Relaxed structures from a DFT study of one Pt atom on free-standing monolayer h-BN with a single B vacancy whose 3 rim atoms are replaced by O

They can include metastable forms and reference structures, such as a clean host or a free molecule. Learned potentials proposed many of the starting structures, and made any amorphous part.

A slab (B35N33O3Pt), relaxed in r2SCAN+rVV10:
72
Lattice="14.9964 0 0 -7.4982 12.9873 0 0 0 14" pbc="T T F"
O -0.001 1.541 5.94
B -1.218 2.171 5.946
B 1.217 2.171 5.948
N -1.25 3.614 5.942
N 1.249 3.614 5.943
N 11.254 3.597 5.949
B -2.5 4.328 5.944
B -0.001 4.335 5.939
B 2.499 4.328 5.946
N -2.5 5.77 5.943
N -0.001 5.774 5.934
N 2.499 5.77 5.943
B -1.251 6.492 5.937
B 1.249 6.492 5.937
N -1.249 7.934 5.936
N 1.248 7.934 5.935
B -2.497 8.654 5.949
B -0.001 8.656 5.934
B 2.495 8.654 5.947
N -0.001 10.098 5.937
N 2.489 10.096 5.95
B -1.246 10.821 5.945
B 1.245 10.821 5.943
N 1.246 12.265 5.949
B 5.003 -0.001 5.962
B 7.497 0 5.95
B 9.992 -0.001 5.959
N 2.462 1.423 5.96
N 4.988 1.441 5.959
N 7.497 1.443 5.956
N 10.007 1.441 5.956
N 12.533 1.423 5.956
B 3.725 2.15 5.956
B 6.242 2.162 5.959
B 8.752 2.162 5.957
B 11.27 2.15 5.953
N 3.741 3.597 5.952
N 6.246 3.605 5.964
N 8.749 3.605 5.963
B 4.994 4.322 5.96
B 7.497 4.327 5.973
B 10.001 4.322 5.959
N 4.996 5.767 5.966
N 7.497 5.771 5.993
N 9.999 5.767 5.966
B 3.748 6.489 5.956
B 6.246 6.492 5.993
B 8.749 6.492 5.994
B 11.247 6.489 5.956
N -3.746 7.932 5.962
N 3.745 7.932 5.96
N 6.244 7.937 6.022
N 8.751 7.937 6.023
B -4.993 8.653 6.003
B 4.991 8.653 6.001
N -4.978 10.093 6.018
N -2.491 10.096 5.953
N 4.976 10.093 6.013
B -3.734 10.817 5.983
B 3.732 10.817 5.979
O -6.152 12.228 6.021
O 6.151 12.228 6.015
N -3.737 12.261 5.982
N -1.247 12.265 5.951
N 3.735 12.261 5.977
B -4.998 12.961 5.988
B 4.997 12.961 5.982
B 7.497 8.651 6.125
N 7.497 10.151 6.067
B -6.19 10.865 6.122
B 6.188 10.865 6.118
Pt 7.496 10.159 8.066

A slab (B35N33O3Pt), relaxed in r2SCAN+rVV10:
72
Lattice="14.9964 0 0 -7.4982 12.9873 0 0 0 14" pbc="T T F"
B 4.983 0.011 6.032
B 7.481 0.011 5.998
B 9.979 0.008 5.986
N 9.994 1.45 5.99
N 12.523 1.427 5.981
N 2.449 1.451 6.027
N 4.971 1.454 6.025
N 7.482 1.454 6.002
O -0.011 1.557 5.981
B -1.232 2.183 5.982
B 1.205 2.195 5.998
B 3.712 2.17 6.013
B 6.227 2.174 6.008
B 8.738 2.172 5.995
B 11.259 2.158 5.986
N -1.266 3.626 5.982
N 1.233 3.634 5.98
N 3.727 3.615 5.988
N 6.231 3.617 5.996
N 8.734 3.615 5.996
N 11.239 3.606 5.989
B 2.484 4.346 5.981
B 4.98 4.337 5.988
B 7.482 4.338 5.995
B 9.986 4.333 5.994
B 12.48 4.34 5.985
B -0.018 4.351 5.977
N -2.518 5.783 5.985
N -0.019 5.79 5.975
N 2.482 5.786 5.974
N 4.981 5.782 5.981
N 7.481 5.782 5.994
N 9.98 5.779 5.998
B -1.27 6.507 5.981
B 1.231 6.507 5.974
B 3.731 6.503 5.975
B 6.232 6.506 5.986
B 8.729 6.507 6.003
B 11.228 6.502 5.994
N -3.768 7.944 6.002
N -1.27 7.948 5.984
N 1.229 7.948 5.974
N 3.728 7.944 5.973
N 6.23 7.951 5.984
N 8.724 7.954 6.019
B -2.519 8.668 5.997
B -0.021 8.669 5.98
B 2.478 8.667 5.973
B 4.976 8.663 5.978
B 7.475 8.687 6.007
B 9.98 8.665 6.026
N -2.516 10.11 6.007
N -0.02 10.112 5.985
N 2.474 10.108 5.975
N 4.967 10.102 5.977
N 7.466 10.14 6.02
B -3.762 10.83 6.047
B -1.268 10.834 5.999
B 1.228 10.833 5.982
B 3.721 10.827 5.976
B 6.199 10.846 5.992
O -6.216 12.246 6.031
O 6.144 12.217 5.975
N -1.266 12.277 6.006
N 1.231 12.276 5.988
N 3.725 12.27 5.981
B 4.991 12.961 5.979
N -5.009 10.103 6.058
N -3.757 12.273 6.063
B 2.496 0.008 6.165
B 8.74 10.819 6.158
Pt -6.286 12.288 8.027

A slab (B35N33O3Pt), relaxed in r2SCAN+rVV10:
72
Lattice="14.9964 0 0 -7.4982 12.9873 0 0 0 14" pbc="T T F"
N 11.22 3.655 5.701
B -2.528 4.378 5.705
N -2.503 5.81 5.708
N 8.725 3.627 5.839
N -1.268 3.666 5.769
B 9.968 4.362 5.752
N 0.005 5.8 5.842
N 9.984 5.8 5.762
B -3.758 6.519 5.761
B -1.246 6.524 5.793
B 8.728 2.185 5.929
B 11.206 2.224 5.854
B 13.683 2.264 5.949
B 7.476 4.343 5.924
B -0.01 4.365 5.863
N 7.485 5.783 5.948
B 8.736 6.508 5.898
N -3.738 7.952 5.86
N -1.234 7.961 5.863
B -2.486 8.672 5.907
N 7.479 1.46 6.012
N 9.983 1.474 5.963
N 12.456 1.54 5.985
B 6.223 2.173 6.045
N 1.22 3.606 6.008
N 6.224 3.613 6.007
B 2.481 4.335 6.04
N 2.491 5.777 6.012
B 1.257 6.521 5.951
N 8.757 7.939 6.021
N 1.267 7.963 5.999
B -4.987 8.649 6.021
B 0.019 8.683 5.964
N -2.478 10.111 6.014
N 0.026 10.124 6.029
B -1.227 10.837 6.037
B 5.005 0.004 6.135
B 7.509 0.018 6.059
B 10.018 0.031 6.143
N 4.964 1.446 6.131
O -0.093 1.564 6.145
N 3.714 3.593 6.094
B 4.975 4.33 6.053
N 4.986 5.773 6.064
B 3.745 6.507 6.071
B 6.241 6.506 6.074
N 3.755 7.948 6.134
B 2.521 8.69 6.121
B 1.282 10.848 6.118
N -1.241 12.28 6.073
N 1.267 12.293 6.104
B 3.699 2.148 6.167
B 1.193 2.175 6.155
N 6.257 7.938 6.22
N -4.964 10.078 6.203
N 2.535 10.136 6.205
B -3.725 10.811 6.152
N -3.734 12.259 6.227
N 2.417 1.403 6.28
B 5.005 8.673 6.288
B 7.522 8.651 6.264
B 3.798 10.854 6.412
N 3.775 12.326 6.382
B -4.984 12.934 6.41
B 12.453 0.177 6.504
N 5.014 10.086 6.529
B -6.189 10.749 6.522
N 7.564 10.049 6.592
O -6.082 12.146 6.721
B 6.275 10.617 7.117
Pt 6.742 12.806 7.156
O 6.242 11.293 8.299

A slab (B35N33O3Pt), relaxed in r2SCAN+rVV10:
72
Lattice="14.9964 0 0 -7.4982 12.9873 0 0 0 14" pbc="T T F"
Pt 6.259 12.271 5.971
B 6.235 10.811 7.844
B 4.98 12.986 7.838
N 4.987 10.095 7.945
N 3.735 12.264 7.94
B 4.996 0 8.017
B 7.494 0.002 8.006
B 9.992 0.002 7.973
N 2.452 1.418 8.02
N 4.981 1.441 8.014
N 7.492 1.445 8.003
N 10.003 1.445 7.98
N 12.526 1.442 7.977
O -0.011 1.549 8.021
B 3.716 2.149 8.017
B -1.226 2.186 8.006
B 1.21 2.175 8.02
B 6.237 2.163 8.009
B 8.748 2.165 7.997
B 11.263 2.161 7.992
N -1.254 3.625 8.024
N 1.244 3.617 8.02
N 3.736 3.597 8.014
N 6.241 3.606 8.008
N 8.744 3.608 8.008
N 11.248 3.607 8.016
B -2.505 4.337 8.023
B -0.003 4.342 8.025
B 2.495 4.332 8.017
B 4.989 4.324 8.01
B 7.493 4.329 8.009
B 9.995 4.328 8.016
N -2.503 5.777 8.028
N -0.002 5.781 8.027
N 2.497 5.774 8.017
N 4.995 5.771 8.005
N 7.494 5.773 8.01
N 9.994 5.773 8.022
B -1.253 6.498 8.029
B 1.249 6.498 8.021
B 3.747 6.494 8.008
B 6.246 6.498 8
B 8.743 6.497 8.016
B 11.244 6.495 8.027
N -3.749 7.935 8.028
N -1.251 7.939 8.028
N 1.248 7.939 8.018
N 3.746 7.935 8.001
N 6.251 7.945 7.983
N 8.745 7.942 8.016
B -4.997 8.654 8.022
B -2.5 8.658 8.028
B -0.001 8.661 8.022
B 2.497 8.659 8.005
B 4.995 8.657 7.977
B 7.5 8.678 7.994
N -4.989 10.093 8.023
N -2.496 10.099 8.026
N -0.001 10.103 8.017
N 2.494 10.101 7.996
N 7.509 10.131 7.98
B -6.221 10.837 8.007
B -3.742 10.818 8.024
B -1.249 10.824 8.02
B 1.246 10.825 8.004
B 3.74 10.821 7.956
O -6.165 12.208 8.022
O 6.195 12.238 7.968
N -3.746 12.261 8.02
N -1.252 12.267 8.016
N 1.244 12.268 7.998
B -5.012 12.953 8.02

A slab (B35N33O3), relaxed in r2SCAN+rVV10:
71
Lattice="14.9964 0 0 -7.4982 12.9873 0 0 0 14" pbc="T T F"
B 7.498 -0.001 7.018
N 2.459 1.418 7.014
N 4.986 1.44 7.016
N 7.497 1.442 7.016
N 10.009 1.44 7.013
N 12.536 1.418 7.01
O -0.001 1.542 7.018
B 3.722 2.148 7.01
B 11.273 2.148 7.006
B -1.218 2.172 7.007
B 1.216 2.172 7.009
B 6.242 2.162 7.011
B 8.753 2.162 7.01
N -1.25 3.614 6.993
N 1.249 3.614 6.995
N 3.741 3.597 6.998
N 6.246 3.605 7
N 8.749 3.605 6.999
N 11.254 3.597 6.995
B -2.5 4.329 6.989
B -0.001 4.336 6.989
B 2.499 4.329 6.99
B 4.994 4.323 6.993
B 7.497 4.327 6.994
B 10.001 4.323 6.992
N -2.501 5.771 6.981
N -0.001 5.776 6.982
N 2.5 5.771 6.982
N 4.999 5.77 6.984
N 7.497 5.773 6.985
N 9.996 5.77 6.984
B -1.252 6.494 6.982
B 1.25 6.494 6.982
B 3.749 6.491 6.982
B 6.25 6.498 6.984
B 8.745 6.498 6.984
B 11.246 6.491 6.982
N -3.75 7.934 6.986
N -1.25 7.935 6.985
N 1.249 7.935 6.984
N 3.748 7.934 6.984
N 6.252 7.946 6.985
N 8.743 7.946 6.987
B -4.998 8.656 6.991
B -2.499 8.655 6.991
B -0.001 8.657 6.99
B 2.498 8.655 6.989
B 4.997 8.656 6.989
B 7.497 8.687 6.99
N -4.992 10.095 7.002
N -2.496 10.097 7.003
N -0.001 10.099 7.002
N 2.494 10.097 7
N 4.991 10.095 6.998
N 7.497 10.146 7
B -6.225 10.845 7.007
B -3.743 10.817 7.009
B -1.249 10.821 7.009
B 1.247 10.821 7.007
B 3.741 10.817 7.004
B 6.224 10.845 7.002
O -6.163 12.214 7.014
O 6.161 12.214 7.008
N -3.743 12.26 7.018
N -1.249 12.264 7.019
N 1.248 12.264 7.017
N 3.741 12.26 7.013
B -5.008 12.953 7.017
B -2.499 12.985 7.019
B 2.497 12.985 7.015
B 5.007 12.953 7.011
